Relaxed structures from a DFT study of these cases:
- an O vacancy with added F near the interface of amorphous SiO2 on amorphous InGaZnO4 (model 2)
- an O vacancy near the interface of amorphous SiO2 on amorphous InGaZnO4 (model 2)

They can include metastable forms and reference structures, such as a clean host or a free molecule. Learned potentials proposed many of the starting structures, and made any amorphous part.

A periodic cell (FGa20In20O149Si35Zn20, charge +1), relaxed in r2SCAN:
245
Lattice="11 0 0 0 11 0 0 0 26.7144" pbc="T T T"
In 8.398 5.832 0.137
In 0.047 9 0.095
O 7.034 1.45 0.182
O 3.513 9.056 0.164
Zn 9.043 1.124 0.263
O 7.251 3.973 0.529
Zn 10.698 3.525 0.627
O 6.707 6.986 0.762
O 6.832 9.574 0.989
O 9.788 10.506 1.002
Ga 2.576 10.522 1.134
Zn 2.688 7.558 1.278
O 9.742 7.746 1.269
Zn 6.064 0.35 1.406
O 3.97 6.22 1.699
O 4.252 0.019 1.849
O 9.539 2.388 1.803
Zn 2.335 2.542 1.75
O 1.459 9.166 1.832
O 1.002 4.063 2.029
O 9.07 5.298 2.111
O 1.629 0.836 2.174
In 8.529 9.177 2.285
Zn 10.71 6.504 2.371
Zn 10.575 0.701 2.464
In 7.878 3.404 2.579
In 5.727 6.634 2.609
O 3.559 3.317 2.937
O 1.488 6.811 2.944
O 6.564 1.859 3.218
In 2.842 5.223 3.201
O 7.482 7.598 3.477
Ga 4.529 10.208 3.507
O 8.925 10.783 3.542
O 6.739 5.014 3.643
Ga 1.61 8.558 3.662
O 3.514 8.701 3.728
In 0.047 3.586 3.812
O 6.34 10.153 3.774
Ga 8.488 5.936 3.863
Zn 4.796 2.343 4.009
Zn 1.903 0.806 4.298
O 0.146 1.611 4.254
Ga 7.341 0.621 4.447
O 9.12 4.03 4.406
O 4.435 6.227 4.427
O 10.074 6.69 4.428
O 3.843 0.594 4.518
O 0.898 9.986 4.631
O 1.54 4.61 5.075
Zn 6.878 8.64 5.131
Zn 10.069 0.071 5.16
Ga 5.716 5.106 5.339
Ga 3.705 7.68 5.473
O 8.611 1.334 5.632
O 4.559 3.596 5.579
O 1.778 7.749 5.56
O 5.018 8.985 5.972
Ga 2.759 3.584 6.134
In 0.239 6.307 6.137
O 6.641 6.703 6.127
O 8.296 9.554 6.106
O 6.167 0.946 6.214
O 2.336 1.773 6.283
In 9.021 3.225 6.425
O 7.024 4.196 6.418
In 4.297 0.044 6.529
Ga 1.071 9.458 6.479
O 10.962 10.95 6.941
O 3.973 6.638 7.039
O 9.536 5.286 7.123
Zn 7.854 0.366 7.29
Zn 6.138 2.658 7.277
Ga 7.72 5.769 7.333
O 2.675 9.86 7.27
Ga 0.873 1.461 7.426
O 10.873 2.999 7.425
Zn 5.559 7.719 7.502
O 10.853 8.293 7.452
Ga 9.034 8.815 7.586
O 2.805 4.085 7.892
O 8.034 2.24 8.133
O 1.057 6.067 8.19
Ga 2.961 5.92 8.368
O 8.185 7.379 8.363
O 4.414 0.596 8.589
Zn 10.987 4.482 8.681
O 8.36 10.104 8.79
Zn 3.328 2.479 8.871
O 5.394 3.037 9.011
O 1.653 1.411 9.097
O 7.178 5.218 9.079
O 5.404 8.716 9.061
Ga 0.651 7.791 9.233
In 3.523 9.69 9.179
O 2.563 7.721 9.55
Ga 8.591 2.678 9.812
O 4.151 5.724 9.818
Ga 8.699 6.153 9.824
Ga 5.639 4.619 9.928
O 0.497 9.551 10.038
Zn 9.831 10.55 10.011
O 9.947 1.484 10.182
O 9.482 4.362 10.153
O 10.318 7.043 10.243
In 7.026 8.931 10.3
In 5.261 1.314 10.434
Ga 0.68 1.973 10.529
O 1.033 3.791 10.845
O 3.676 2.616 10.852
O 7.344 2.142 11.101
Ga 3.688 7.066 11.126
O 3.488 10.581 11.061
O 7.873 7.107 11.188
O 6.095 10.605 11.324
O 8.732 9.723 11.524
Ga 2.732 3.894 11.664
In 1.562 10.101 11.745
O 5.89 4.724 11.764
Zn 10.574 4.662 11.913
O 5.292 7.844 11.868
O 0.903 1.085 12.112
O 2.967 5.671 12.234
In 9.653 7.931 12.25
O 2.7 8.254 12.278
In 7.657 0.394 12.421
Zn 6.913 3.372 12.673
In 6.68 6.401 12.776
In 4.401 9.632 12.751
O 10.764 6.283 12.864
Zn 1.453 7.033 13.155
O 0.296 9.049 13.31
O 2.604 3.402 13.443
O 6.208 1.803 13.489
O 8.069 4.718 13.544
O 10.34 3.449 13.621
O 8.156 7.571 13.845
O 2.439 10.476 13.807
O 8.976 0.714 13.875
In 0.958 2.091 13.899
In 3.472 5.081 14.247
O 5.589 10.445 14.212
O 5.278 6.223 14.427
Si 1.134 9.842 14.489
Si 9.171 4.083 14.579
Si 5.627 0.964 14.757
O 0.17 0.059 15.015
O 2.164 6.491 15.072
O 4.177 1.538 15.225
Si 9.529 10.973 15.162
Si 8.16 8.103 15.368
O 8.975 9.483 15.368
O 8.304 3.022 15.459
Si 5.299 7.236 15.726
O 4.017 8.225 15.656
O 1.652 2.452 15.752
O 9.849 5.01 15.756
O 6.597 8.153 15.824
O 1.427 8.905 15.771
Si 2.506 7.747 16.05
O 6.606 1.126 16.06
Si 3.188 2.419 16.12
O 3.889 3.995 16.152
O 9.198 0.776 16.523
Si 7.987 1.843 16.506
O 8.848 7.228 16.53
O 5.112 6.221 16.982
Si 9.379 5.819 17.076
Si 4.656 4.742 17.43
O 2.505 7.461 17.634
O 3.223 1.975 17.668
O 5.91 3.875 17.883
O 8.233 5.051 17.924
O 7.965 2.402 18.028
O 10.536 6.156 18.173
O 0.798 0.785 18.372
Si 7.393 3.817 18.531
O 3.638 4.829 18.662
Si 2.069 1.786 18.764
Si 2.549 7.894 19.184
O 1.412 3.173 19.269
O 9.908 9.774 19.252
O 2.961 9.439 19.419
Si 10.909 0.081 19.52
Si 10.86 6.507 19.713
O 1.09 7.547 19.793
O 2.916 1.071 19.953
O 3.612 7.036 20.029
O 7.369 3.869 20.146
Si 3.801 5.445 20.157
O 9.941 1.135 20.303
O 0.137 5.128 20.52
O 9.673 7.408 20.464
Si 2.582 10.594 20.495
Si 9.47 8.981 20.601
O 0.971 10.524 20.628
Si 1.279 3.971 20.672
O 5.264 5.259 20.744
O 2.668 4.719 21.047
F 7.757 9.058 21.021
Si 6.495 4.453 21.386
Si 9.425 0.627 21.748
O 7.785 0.545 21.793
O 0.991 2.844 21.795
O 9.8 9.983 21.837
O 3.275 10.441 21.918
O 5.875 3.245 22.26
O 7.345 5.478 22.272
O 5.719 9.814 22.373
Si 7.258 10.151 22.408
O 10.031 1.518 22.921
Si 4.414 10.584 23.027
Si 0.453 2.283 23.205
O 4.966 1.062 23.344
O 8.608 7.554 23.33
O 9.661 5.211 23.412
Si 8.227 5.966 23.539
Si 5.335 2.613 23.629
O 7.969 9.93 23.808
O 1.369 1.241 24.05
O 3.961 3.294 24.198
O 0.37 3.51 24.214
O 1.019 5.996 24.302
Si 8.885 8.705 24.45
O 3.853 9.899 24.352
Si 10.785 4.968 24.525
O 6.495 2.801 24.754
O 3.297 7.334 24.842
O 10.377 9.061 24.835
O 7.567 5.705 24.954
Si 2.127 6.364 25.425
Si 4.019 8.681 25.407
O 5.62 8.455 25.482
Si 1.213 1.268 25.689
Si 3.496 3.494 25.741
O 8.157 8.291 25.84
O 2.817 4.943 25.927
O 10.231 4.952 26.066
O 10.79 1.836 26.207
O 2.385 2.363 26.268
O 1.554 10.808 26.279
Si 6.409 2.892 26.386
O 1.353 7.135 26.613
Si 6.739 8.367 26.621
O 4.798 3.139 26.673

A periodic cell (FGa20In20O149Si35Zn20, net moment 1 μB), relaxed in r2SCAN:
245
Lattice="11 0 0 0 11 0 0 0 26.7144" pbc="T T T"
O 4.797 3.059 0.026
In 10.933 8.967 0.041
In 8.395 5.834 0.147
O 7.017 1.427 0.186
O 3.381 9 0.178
Zn 9.028 1.152 0.259
O 7.253 3.954 0.559
Zn 10.657 3.552 0.685
O 6.668 6.93 0.749
O 6.652 9.481 1.02
O 9.709 10.5 0.977
Zn 5.859 0.236 1.052
Ga 2.46 10.502 1.097
O 9.645 7.732 1.247
Zn 2.562 7.511 1.25
O 3.921 6.265 1.743
O 4.159 0.028 1.787
O 9.51 2.388 1.85
Zn 2.288 2.537 1.763
O 1.333 9.156 1.806
O 0.979 4.074 2.062
O 9.052 5.304 2.141
O 1.565 0.827 2.171
In 8.436 9.212 2.252
Zn 10.654 6.55 2.385
Zn 10.521 0.694 2.473
In 7.858 3.429 2.615
In 5.692 6.672 2.616
O 3.495 3.319 2.969
O 1.44 6.826 2.951
In 2.808 5.238 3.219
O 6.554 1.977 3.349
O 7.446 7.636 3.475
Ga 4.513 10.256 3.457
O 8.9 10.793 3.538
Ga 1.577 8.584 3.646
O 6.716 5.063 3.666
O 3.475 8.76 3.723
In 0.02 3.591 3.835
O 6.31 10.187 3.789
Ga 8.455 5.971 3.88
Zn 4.776 2.392 4.027
Zn 1.88 0.817 4.287
O 0.131 1.622 4.286
Ga 7.319 0.659 4.439
O 9.107 4.064 4.442
O 4.408 6.259 4.442
O 10.033 6.737 4.448
O 3.819 0.623 4.493
O 0.868 10.003 4.631
O 1.512 4.633 5.1
Zn 6.852 8.683 5.13
Zn 10.042 0.073 5.168
Ga 5.696 5.14 5.355
Ga 3.68 7.716 5.47
O 8.595 1.338 5.647
O 4.532 3.639 5.6
O 1.755 7.77 5.556
O 4.997 9.006 5.981
In 0.218 6.326 6.141
O 6.633 6.727 6.142
O 8.286 9.563 6.114
O 6.145 0.961 6.241
Ga 2.736 3.608 6.154
O 2.341 1.788 6.305
In 9.007 3.235 6.439
O 7.006 4.218 6.433
In 4.268 0.074 6.513
Ga 1.056 9.472 6.477
O 3.952 6.665 7.041
O 10.953 10.963 6.951
O 9.527 5.301 7.143
Zn 7.832 0.374 7.295
Zn 6.126 2.673 7.282
Ga 7.71 5.785 7.346
O 2.66 9.876 7.268
Ga 0.867 1.471 7.435
O 10.868 3.01 7.431
Zn 5.542 7.741 7.499
O 10.842 8.308 7.458
Ga 9.023 8.826 7.593
O 2.784 4.104 7.916
O 8.031 2.254 8.142
O 1.051 6.088 8.193
Ga 2.956 5.943 8.378
O 8.18 7.394 8.384
O 4.402 0.61 8.588
Zn 0 4.492 8.685
O 8.357 10.12 8.796
Zn 3.322 2.494 8.884
O 5.386 3.051 9.017
O 1.647 1.427 9.108
O 7.186 5.222 9.094
O 5.403 8.724 9.067
Ga 0.653 7.806 9.236
In 3.525 9.703 9.172
O 2.566 7.734 9.554
Ga 8.601 2.687 9.816
O 4.159 5.742 9.819
Ga 8.713 6.156 9.832
Ga 5.641 4.629 9.936
O 0.506 9.566 10.042
Zn 9.835 10.56 10.012
O 9.956 1.494 10.199
O 9.498 4.369 10.16
O 10.325 7.057 10.248
In 7.031 8.924 10.306
In 5.26 1.315 10.432
Ga 0.689 1.991 10.549
O 1.054 3.811 10.848
O 3.683 2.627 10.867
O 7.347 2.142 11.092
Ga 3.708 7.08 11.132
O 3.503 10.592 11.057
O 7.892 7.106 11.201
O 6.106 10.609 11.316
O 8.744 9.719 11.521
Ga 2.75 3.916 11.679
In 1.577 10.122 11.745
O 5.892 4.737 11.771
Zn 10.596 4.663 11.928
O 5.318 7.854 11.867
O 0.932 1.106 12.127
O 2.997 5.692 12.249
In 9.678 7.937 12.258
O 2.723 8.273 12.28
In 7.667 0.391 12.418
Zn 6.917 3.373 12.656
In 6.71 6.405 12.788
In 4.416 9.64 12.753
O 10.806 6.293 12.86
Zn 1.484 7.056 13.188
O 0.329 9.064 13.315
O 6.239 1.802 13.48
O 2.623 3.438 13.458
O 8.102 4.695 13.508
O 10.359 3.399 13.589
O 2.465 10.506 13.801
O 8.976 0.659 13.885
In 1.016 2.093 13.936
O 8.206 7.561 13.859
O 5.613 10.452 14.2
In 3.507 5.112 14.269
O 5.324 6.251 14.433
Si 9.19 4.041 14.546
Si 1.166 9.866 14.492
Si 5.658 0.968 14.752
O 0.2 0.086 15.008
O 2.215 6.532 15.1
O 4.219 1.571 15.205
Si 9.559 10.955 15.177
O 8.318 3.001 15.441
Si 8.229 8.077 15.393
O 9.07 9.444 15.403
O 4.069 8.277 15.615
O 9.896 4.971 15.686
Si 5.345 7.282 15.723
O 1.731 2.477 15.782
O 6.662 8.172 15.827
O 1.472 8.938 15.77
O 6.631 1.11 16.055
Si 3.27 2.458 16.141
Si 2.568 7.801 16.068
O 3.963 4.039 16.151
O 9.223 0.773 16.524
Si 8.006 1.833 16.511
O 8.898 7.162 16.532
Si 9.504 5.762 17.039
O 5.121 6.288 16.982
Si 4.719 4.797 17.44
O 3.385 2.044 17.689
O 2.61 7.569 17.653
O 6.019 3.985 17.846
O 7.965 2.392 18.022
O 8.425 4.996 17.976
O 10.782 6.059 17.994
O 1.012 0.825 18.285
Si 7.471 3.827 18.549
O 3.717 4.849 18.682
Si 2.232 1.809 18.785
O 10.378 9.67 18.804
Si 2.614 7.917 19.232
Si 0.031 0.071 19.327
O 1.535 3.17 19.295
F 7.908 9.045 19.295
Si 10.934 6.446 19.568
O 2.938 9.461 19.55
O 1.19 7.427 19.797
O 9.823 0.997 19.931
Si 9.372 8.922 19.866
O 3.059 1.079 19.974
O 3.728 7.071 20.023
O 9.664 7.345 20.045
O 7.379 3.849 20.161
Si 3.851 5.476 20.182
O 0.121 5.083 20.432
O 0.958 10.723 20.634
Si 2.571 10.663 20.581
Si 1.307 3.993 20.671
O 5.294 5.247 20.804
O 2.672 4.793 21.046
O 9.512 9.787 21.248
Si 9.281 0.439 21.367
Si 6.519 4.415 21.422
O 7.683 0.508 21.649
O 0.986 2.918 21.826
O 3.163 10.53 22.047
O 5.855 3.212 22.285
O 7.408 5.385 22.327
Si 7.212 10.072 22.372
O 10.097 1.173 22.543
O 5.624 9.953 22.611
Si 0.228 2.202 23.059
Si 4.302 10.667 23.166
O 8.251 7.706 23.339
O 4.731 1.173 23.549
O 9.741 5.705 23.505
Si 8.169 6.096 23.568
Si 5.288 2.678 23.684
O 8.014 10.158 23.823
O 10.566 3.35 23.958
O 1.248 1.407 24.054
O 3.992 3.492 24.276
O 1.153 5.486 24.374
Si 8.746 8.825 24.419
Si 10.655 4.863 24.499
O 3.708 9.918 24.456
O 6.482 2.838 24.785
O 3.152 7.289 24.832
O 10.29 8.97 24.796
O 7.55 5.715 24.982
Si 3.881 8.631 25.409
Si 2.087 6.226 25.47
O 5.477 8.364 25.5
Si 1.161 1.333 25.678
Si 3.519 3.524 25.823
O 8.049 8.416 25.846
O 10.17 4.883 26.068
O 2.915 4.973 26.165
O 1.487 10.854 26.238
O 10.768 1.895 26.265
O 2.358 2.403 26.266
Si 6.408 2.886 26.409
O 1.226 7.043 26.574
Si 6.634 8.306 26.598

A periodic cell (FGa20In20O149Si35Zn20, net moment 1 μB), relaxed in r2SCAN:
245
Lattice="11 0 0 0 11 0 0 0 26.7144" pbc="T T T"
In 10.941 9.019 0.032
O 3.332 9.013 0.111
O 7.066 1.428 0.225
In 8.392 5.904 0.166
Zn 9.052 1.157 0.29
O 7.259 4.002 0.572
Zn 10.636 3.599 0.694
O 6.67 7.023 0.77
O 9.739 10.511 1.008
O 6.678 9.592 1.083
Ga 2.48 10.52 1.097
Zn 2.545 7.5 1.228
O 9.666 7.724 1.188
Zn 6.04 0.423 1.534
O 3.909 6.251 1.701
O 4.175 -0.001 1.797
Zn 2.28 2.533 1.813
O 1.344 9.149 1.765
O 9.507 2.411 1.851
O 0.98 4.069 2.059
O 9.04 5.325 2.14
O 1.557 0.824 2.158
In 8.463 9.193 2.275
Zn 10.635 6.546 2.395
Zn 10.514 0.712 2.502
In 7.852 3.432 2.634
In 5.666 6.671 2.616
O 3.571 3.351 2.887
O 1.427 6.829 2.926
O 6.51 1.86 3.196
In 2.802 5.238 3.212
O 7.436 7.634 3.481
Ga 4.451 10.226 3.477
O 8.864 10.798 3.547
Ga 1.544 8.575 3.64
O 6.692 5.048 3.656
O 3.438 8.727 3.716
O 6.262 10.191 3.786
In 0.012 3.615 3.856
Ga 8.435 5.974 3.894
Zn 4.747 2.373 4.02
Zn 1.848 0.81 4.318
O 0.108 1.629 4.273
O 9.074 4.071 4.436
O 4.389 6.258 4.436
O 10.021 6.75 4.44
O 3.786 0.622 4.496
Ga 7.278 0.641 4.472
O 0.836 10.002 4.616
O 1.526 4.638 5.085
Zn 6.824 8.674 5.137
Zn 10.008 0.088 5.175
Ga 5.673 5.141 5.355
Ga 3.65 7.709 5.477
O 8.563 1.368 5.633
O 4.521 3.621 5.581
O 1.728 7.778 5.554
O 4.962 9.012 5.972
O 6.605 6.737 6.14
O 8.244 9.589 6.121
O 6.119 0.979 6.213
Ga 2.727 3.608 6.157
In 0.196 6.337 6.15
O 2.313 1.79 6.304
In 8.984 3.255 6.449
O 6.978 4.229 6.44
In 4.24 0.083 6.522
Ga 1.028 9.477 6.476
O 10.929 10.976 6.942
O 3.931 6.666 7.047
O 9.495 5.314 7.151
Zn 7.809 0.396 7.304
Zn 6.096 2.687 7.295
O 2.629 9.888 7.274
Ga 0.843 1.481 7.445
O 10.846 3.023 7.436
Ga 7.677 5.801 7.357
Zn 5.511 7.758 7.508
O 10.815 8.322 7.466
Ga 8.996 8.844 7.597
O 2.776 4.11 7.915
O 8.002 2.264 8.147
O 1.031 6.102 8.211
Ga 2.932 5.947 8.387
O 8.148 7.413 8.389
O 4.382 0.627 8.59
Zn 10.961 4.513 8.685
O 8.336 10.14 8.804
Zn 3.3 2.507 8.898
O 5.365 3.063 9.034
O 1.622 1.439 9.119
O 7.155 5.242 9.108
O 5.375 8.75 9.075
Ga 0.63 7.823 9.249
In 3.49 9.724 9.183
O 2.544 7.754 9.573
Ga 8.573 2.711 9.822
O 4.125 5.753 9.838
Ga 8.681 6.181 9.841
Ga 5.612 4.646 9.952
Zn 9.822 10.578 10.012
O 0.49 9.584 10.058
O 9.926 1.514 10.207
O 9.47 4.392 10.168
O 10.296 7.079 10.262
In 7.007 8.954 10.311
In 5.228 1.326 10.449
Ga 0.66 2.012 10.555
O 3.654 2.647 10.882
O 1.027 3.827 10.873
O 7.325 2.174 11.108
Ga 3.674 7.109 11.14
O 3.485 10.625 11.072
O 7.863 7.135 11.214
O 6.091 10.629 11.354
O 8.733 9.752 11.535
Ga 2.726 3.941 11.69
O 5.854 4.761 11.793
In 1.558 10.144 11.765
Zn 10.569 4.702 11.924
O 5.285 7.873 11.885
O 0.893 1.125 12.137
O 2.954 5.723 12.26
In 9.649 7.964 12.265
O 2.699 8.306 12.304
In 7.678 0.435 12.413
Zn 6.883 3.398 12.671
In 6.674 6.434 12.799
In 4.41 9.676 12.76
O 10.769 6.32 12.882
Zn 1.446 7.094 13.192
O 0.302 9.083 13.353
O 6.229 1.82 13.505
O 2.606 3.463 13.478
O 8.06 4.731 13.537
O 10.327 3.443 13.608
O 2.433 10.542 13.828
O 8.955 0.732 13.91
In 0.979 2.128 13.928
O 8.163 7.602 13.874
In 3.474 5.154 14.269
O 5.566 10.474 14.256
O 5.291 6.282 14.468
Si 1.138 9.897 14.519
Si 9.163 4.088 14.562
Si 5.636 0.998 14.776
O 0.168 0.112 15.041
O 2.179 6.563 15.123
Si 9.527 0.008 15.195
O 4.197 1.616 15.223
Si 8.188 8.129 15.4
O 8.999 9.511 15.411
O 8.3 3.059 15.483
O 9.874 5.028 15.699
O 4.038 8.301 15.679
O 1.68 2.502 15.787
Si 5.312 7.304 15.76
O 1.449 8.979 15.811
O 6.631 8.188 15.874
O 6.603 1.163 16.089
Si 3.221 2.491 16.133
Si 2.53 7.825 16.094
O 3.908 4.072 16.181
Si 7.982 1.882 16.535
O 8.901 7.241 16.54
O 9.196 0.818 16.553
Si 9.471 5.828 17.037
O 5.089 6.308 17.025
Si 4.678 4.816 17.461
O 3.302 2.055 17.684
O 2.552 7.567 17.685
O 5.974 3.994 17.873
O 8.36 5.074 17.949
O 10.718 6.112 18.04
O 7.955 2.449 18.055
O 0.912 0.824 18.336
Si 7.443 3.892 18.542
O 3.695 4.851 18.725
Si 2.134 1.847 18.759
O 10.255 9.687 18.92
O 1.441 3.21 19.269
Si 2.561 7.916 19.256
Si 10.962 0.071 19.402
F 7.775 9.014 19.423
Si 10.869 6.487 19.612
O 2.915 9.465 19.569
O 1.128 7.472 19.839
O 9.777 1.006 20.038
O 2.969 1.129 19.956
Si 9.249 8.929 19.97
O 3.66 7.066 20.073
O 9.601 7.366 20.139
O 7.379 3.98 20.16
Si 3.795 5.468 20.224
O 0.059 5.115 20.465
Si 2.541 10.698 20.544
Si 1.228 4.003 20.665
O 0.93 10.699 20.689
O 5.212 5.233 20.912
O 2.603 4.774 21.064
Si 6.544 4.516 21.442
O 9.307 9.807 21.355
Si 9.234 0.449 21.462
O 7.634 0.71 21.753
O 0.893 2.893 21.786
O 3.302 10.647 21.965
O 6.016 3.224 22.306
O 7.388 5.535 22.338
O 5.783 9.732 22.464
O 10.051 1.155 22.645
Si 6.893 10.85 22.881
Si 4.432 10.442 23.035
Si 0.168 2.252 23.081
O 5.512 0.861 23.397
O 8.182 7.899 23.355
O 9.722 5.88 23.538
Si 8.146 6.272 23.587
Si 5.552 2.586 23.683
O 10.466 3.445 23.884
O 7.9 10.401 24.025
O 1.226 1.497 24.058
O 4.072 2.961 24.211
O 1.15 5.482 24.308
O 3.782 9.894 24.358
Si 10.619 4.944 24.478
Si 8.683 8.981 24.465
O 3.211 7.295 24.746
O 6.661 2.841 24.813
O 10.232 9.168 24.782
O 7.53 5.855 24.99
Si 2.165 6.181 25.369
Si 3.906 8.621 25.397
O 5.505 8.447 25.526
Si 1.147 1.354 25.685
Si 3.586 3.372 25.738
O 3.102 4.895 25.844
O 8.037 8.543 25.885
O 10.149 4.921 26.045
O 10.757 1.938 26.246
O 1.485 10.868 26.211
O 2.374 2.382 26.263
Si 6.484 2.874 26.452
O 1.317 6.949 26.506
O 4.861 3.01 26.68
Si 6.633 8.427 26.67

A periodic cell (FGa20In20O149Si35Zn20, charge +1), relaxed in HSE06:
245
Lattice="11 0 0 0 11 0 0 0 26.7144" pbc="T T T"
In 10.953 9.032 0.045
In 8.382 5.826 0.131
O 3.356 9.016 0.093
O 7.073 1.4 0.23
Zn 9.076 1.155 0.269
O 7.271 3.959 0.578
Zn 10.654 3.592 0.692
O 6.714 6.971 0.774
O 9.758 10.519 1.008
O 6.713 9.524 1.083
Ga 2.502 10.517 1.091
Zn 2.592 7.498 1.209
O 9.715 7.764 1.232
Zn 6.024 0.335 1.432
O 3.958 6.26 1.727
O 9.515 2.401 1.834
Zn 2.298 2.55 1.789
O 1.38 9.146 1.763
O 4.194 10.973 1.814
O 0.981 4.073 2.074
O 9.062 5.322 2.11
O 1.602 0.829 2.159
In 8.499 9.191 2.269
Zn 10.687 6.534 2.36
Zn 10.547 0.721 2.484
In 7.888 3.417 2.636
In 5.72 6.648 2.616
O 3.544 3.353 2.933
O 1.473 6.829 2.927
O 6.548 1.9 3.248
In 2.844 5.255 3.218
O 7.468 7.625 3.478
Ga 4.482 10.234 3.502
O 8.889 10.777 3.546
Ga 1.588 8.576 3.633
O 6.743 5.049 3.658
O 3.471 8.735 3.736
O 6.29 10.198 3.786
In 0.06 3.61 3.869
Ga 8.482 5.968 3.857
Zn 4.771 2.381 4.027
Zn 1.879 0.81 4.319
O 0.136 1.632 4.253
O 9.126 4.053 4.41
O 4.431 6.263 4.433
O 10.066 6.709 4.423
O 3.822 0.619 4.527
Ga 7.311 0.641 4.457
O 0.879 9.994 4.612
O 1.542 4.646 5.083
Zn 6.861 8.675 5.133
Zn 10.042 0.09 5.166
Ga 5.713 5.143 5.351
Ga 3.681 7.712 5.475
O 8.586 1.357 5.627
O 4.544 3.651 5.576
O 1.754 7.777 5.552
O 5 9.008 5.97
In 0.223 6.361 6.141
O 6.622 6.718 6.146
O 8.278 9.576 6.126
O 6.148 0.971 6.236
Ga 2.756 3.63 6.156
O 2.322 1.826 6.285
In 8.996 3.241 6.423
O 7.019 4.217 6.425
In 4.294 0.062 6.54
Ga 1.071 9.487 6.473
O 10.983 10.988 6.92
O 3.937 6.685 7.047
O 9.526 5.311 7.095
Zn 7.843 0.384 7.301
Zn 6.144 2.684 7.306
Ga 7.714 5.789 7.342
O 2.674 9.886 7.276
Ga 0.867 1.504 7.43
O 10.849 3.027 7.395
Zn 5.53 7.746 7.508
O 10.848 8.338 7.458
Ga 9.024 8.836 7.601
O 2.805 4.134 7.906
O 8.038 2.262 8.143
O 1.035 6.103 8.183
Ga 2.94 5.969 8.388
O 8.192 7.388 8.355
O 4.399 0.619 8.6
Zn 10.925 4.532 8.63
O 8.358 10.119 8.804
Zn 3.309 2.535 8.911
O 5.386 3.071 9.03
O 1.63 1.483 9.105
O 7.167 5.252 9.085
O 5.407 8.754 9.066
Ga 0.635 7.83 9.249
In 3.525 9.709 9.188
O 2.544 7.746 9.558
Ga 8.598 2.697 9.825
O 4.146 5.771 9.828
Ga 8.681 6.189 9.838
Ga 5.629 4.659 9.941
Zn 9.815 10.573 10.043
O 9.482 4.392 10.137
O 0.487 9.579 10.073
O 9.952 1.511 10.204
O 10.291 7.089 10.243
In 7.004 8.967 10.328
In 5.258 1.344 10.429
Ga 0.68 2 10.567
O 3.697 2.653 10.885
O 1.048 3.798 10.918
O 7.345 2.16 11.102
O 3.473 10.576 11.067
Ga 3.679 7.083 11.159
O 7.853 7.144 11.199
O 6.088 10.649 11.319
O 8.707 9.742 11.542
Ga 2.742 3.908 11.724
O 5.908 4.769 11.767
In 1.557 10.12 11.77
Zn 10.584 4.681 11.932
O 5.282 7.876 11.89
O 0.926 1.109 12.143
O 2.993 5.686 12.274
In 9.638 7.957 12.262
O 2.693 8.273 12.293
In 7.637 0.417 12.438
Zn 6.906 3.397 12.67
O 10.768 6.325 12.841
In 6.674 6.434 12.795
In 4.382 9.655 12.765
Zn 1.44 7.083 13.216
O 0.305 9.062 13.339
O 6.229 1.823 13.499
O 2.619 3.448 13.504
O 8.079 4.71 13.549
O 10.337 3.42 13.607
O 2.436 10.495 13.817
O 8.938 0.668 13.906
In 0.984 2.118 13.934
O 8.159 7.586 13.859
O 5.574 10.48 14.201
In 3.473 5.137 14.296
O 5.29 6.26 14.456
Si 1.135 9.872 14.512
Si 9.176 4.059 14.57
Si 5.638 0.99 14.763
O 0.163 0.085 15.02
O 2.186 6.553 15.117
O 4.203 1.595 15.219
Si 9.525 10.962 15.191
Si 8.189 8.091 15.394
O 9.024 9.457 15.41
O 8.325 3.017 15.48
O 9.898 4.99 15.702
Si 5.314 7.28 15.749
O 4.045 8.28 15.658
O 1.692 2.461 15.783
O 1.452 8.955 15.798
O 6.631 8.166 15.851
O 6.609 1.136 16.068
Si 3.229 2.464 16.137
Si 2.541 7.813 16.09
O 3.909 4.047 16.184
O 9.189 0.77 16.545
Si 7.987 1.844 16.529
O 8.876 7.178 16.519
Si 9.486 5.792 17.038
O 5.082 6.284 17.005
Si 4.697 4.79 17.455
O 3.317 2.027 17.682
O 2.574 7.558 17.675
O 6.01 3.984 17.828
O 7.952 2.407 18.048
O 8.404 5.019 17.96
O 10.729 6.115 18.028
O 0.942 0.801 18.346
Si 7.458 3.856 18.531
O 3.745 4.818 18.737
Si 2.162 1.819 18.769
O 10.277 9.675 18.926
Si 2.589 7.896 19.248
O 1.476 3.182 19.28
Si 10.994 0.049 19.411
F 7.802 8.997 19.44
Si 10.894 6.476 19.6
O 2.95 9.44 19.564
O 1.157 7.451 19.824
O 9.818 0.989 20.049
O 3.004 1.099 19.956
Si 9.277 8.916 19.977
O 7.367 3.95 20.145
O 3.688 7.044 20.057
O 9.635 7.356 20.141
Si 3.822 5.451 20.229
O 0.086 5.1 20.44
Si 2.576 10.669 20.538
Si 1.252 3.993 20.661
O 0.968 10.67 20.689
O 5.224 5.221 20.943
O 2.622 4.767 21.061
Si 6.562 4.496 21.437
O 9.344 9.794 21.361
Si 9.276 0.432 21.468
O 7.68 0.692 21.765
O 0.91 2.902 21.795
O 3.337 10.614 21.96
O 6.051 3.206 22.314
O 7.425 5.511 22.316
O 5.826 9.711 22.447
O 10.09 1.14 22.651
Si 6.933 10.822 22.875
Si 4.476 10.415 23.015
Si 0.194 2.246 23.081
O 5.55 0.832 23.385
O 8.22 7.872 23.353
O 9.745 5.855 23.534
Si 8.171 6.245 23.566
Si 5.582 2.553 23.675
O 10.489 3.425 23.901
O 7.923 10.365 24.031
O 1.254 1.499 24.062
O 4.104 2.923 24.207
O 1.167 5.467 24.317
O 3.845 9.871 24.349
Si 10.64 4.928 24.476
Si 8.711 8.95 24.464
O 3.224 7.287 24.739
O 6.677 2.804 24.82
O 10.252 9.149 24.808
O 7.545 5.824 24.964
Si 2.193 6.164 25.361
Si 3.933 8.602 25.386
O 5.522 8.39 25.547
Si 1.175 1.355 25.682
Si 3.614 3.358 25.718
O 3.144 4.882 25.817
O 8.064 8.492 25.879
O 10.163 4.915 26.043
O 1.51 10.874 26.217
O 10.792 1.934 26.254
O 2.398 2.386 26.266
Si 6.49 2.842 26.45
O 1.362 6.911 26.518
O 4.875 2.992 26.68
Si 6.668 8.366 26.663
